Relaxed structures: P21/c Sr2B2O5(101) on Pnma ScAlO3(001)

1 cell of Sr2B2O5(101) on 2 of ScAlO3(001), with [010] along [100]; the film is strained by −1.0% and −2.1% in the plane and +1.7% along its normal. The learned potential PET-MAD placed the film on the substrate, for up to three pairs of terminations. DFT then relaxed up to 6 Å on each side of the interface, with the rest of the substrate held and the rest of the film rigid, and the same atoms of each slab alone.

The strained slab of P21/c Sr2B2O5(101) alone (24 B, 60 O and 24 Sr atoms), relaxed in r2SCAN+rVV10:
108
Lattice="5.2235 0 0 0 14.3663 0 0 0 32" pbc="T T F"
Sr 0.32 2.042 6.98
Sr 3.809 9.347 7.047
O 1.496 0.152 7.695
O 2.297 11.098 7.651
O 3.727 1.009 7.93
O 1.758 3.596 7.893
O 2.193 8.028 7.944
B 2.804 0.005 7.971
B 1.105 7.235 8.118
B 0.842 4.564 8.161
B 3.328 11.768 8.218
O 4.749 4.288 8.296
O 1.379 5.876 8.262
O 5.097 7.783 8.265
O 3.329 13.149 8.456
O 4.477 11.104 8.581
Sr 1.114 9.81 9.504
Sr 3.592 6.27 9.563
Sr 3.222 2.727 9.652
Sr 0.226 13.618 9.7
O 1.635 1.376 10.916
O 2.256 4.556 11.016
O 2.797 8.096 11.047
O 1.79 12.47 11.12
O 4.514 1.143 11.171
B 0.42 1.893 11.152
B 0.911 4.544 11.169
O 0.172 3.302 11.255
O 0.107 5.626 11.323
B 3.547 9.197 11.283
O 2.756 10.395 11.319
B 2.962 11.803 11.287
O 4.889 9.27 11.436
O 4.129 12.409 11.535
Sr 2.871 0.004 12.586
Sr 0.935 7.519 12.729
Sr 0.507 11.19 12.877
Sr 3.799 4.333 13.019
O 2.498 6.32 14.156
O 1.761 9.434 14.191
O 1.246 13.064 14.306
O 1.285 1.005 14.362
B 1.084 2.406 14.419
O 2.238 3.115 14.365
O 4.847 6.181 14.437
B 3.693 6.891 14.383
O 3.896 8.291 14.439
B 3.103 9.484 14.351
O 3.864 10.598 14.498
B 0.49 14.181 14.452
O 5.112 2.977 14.646
O 4.371 14.235 14.612
Sr 1.185 4.962 15.781
Sr 3.118 12.475 15.922
Sr 3.551 1.781 16.078
Sr 0.26 9.294 16.215
O 2.297 0.023 17.387
O 1.557 11.277 17.352
B 0.956 0.077 17.547
O 2.806 3.661 17.5
B 3.566 4.775 17.646
O 2.773 5.968 17.558
B 2.973 7.368 17.614
O 1.819 8.077 17.565
O 4.432 11.142 17.632
B 0.362 11.851 17.578
O 0.159 13.252 17.633
O 0.198 1.193 17.698
O 4.908 4.828 17.804
O 4.169 7.941 17.838
Sr 2.871 9.924 18.978
Sr 0.935 3.073 19.121
Sr 0.507 6.743 19.269
Sr 3.799 14.253 19.411
O 2.538 1.857 20.468
O 1.779 4.989 20.553
B 3.705 2.459 20.713
O 3.913 3.868 20.701
B 3.121 5.068 20.706
O 1.333 8.64 20.657
O 1.275 10.961 20.731
B 0.532 9.722 20.819
B 1.024 12.367 20.841
O 2.148 13.123 20.839
O 4.876 1.786 20.855
O 3.86 6.179 20.916
O 4.414 9.709 20.978
O 5.027 12.876 21.063
Sr 1.206 0.642 22.309
Sr 3.068 7.991 22.424
Sr 3.446 11.536 22.352
Sr 0.349 4.45 22.502
O 2.171 3.128 23.447
O 3.38 1.111 23.485
O 0.068 8.388 23.695
O 1.918 9.974 23.694
B 3.341 2.485 23.767
O 1.571 6.482 23.757
B 0.601 9.699 23.829
B 0.335 7.032 23.875
O 4.47 6.238 24.028
B 3.86 14.251 24.012
O 4.91 10.664 24.107
O 2.912 13.272 24.058
O 4.375 3.164 24.315
O 5.161 14.074 24.294
Sr 2.869 4.904 24.96
Sr 1.131 12.203 25.053
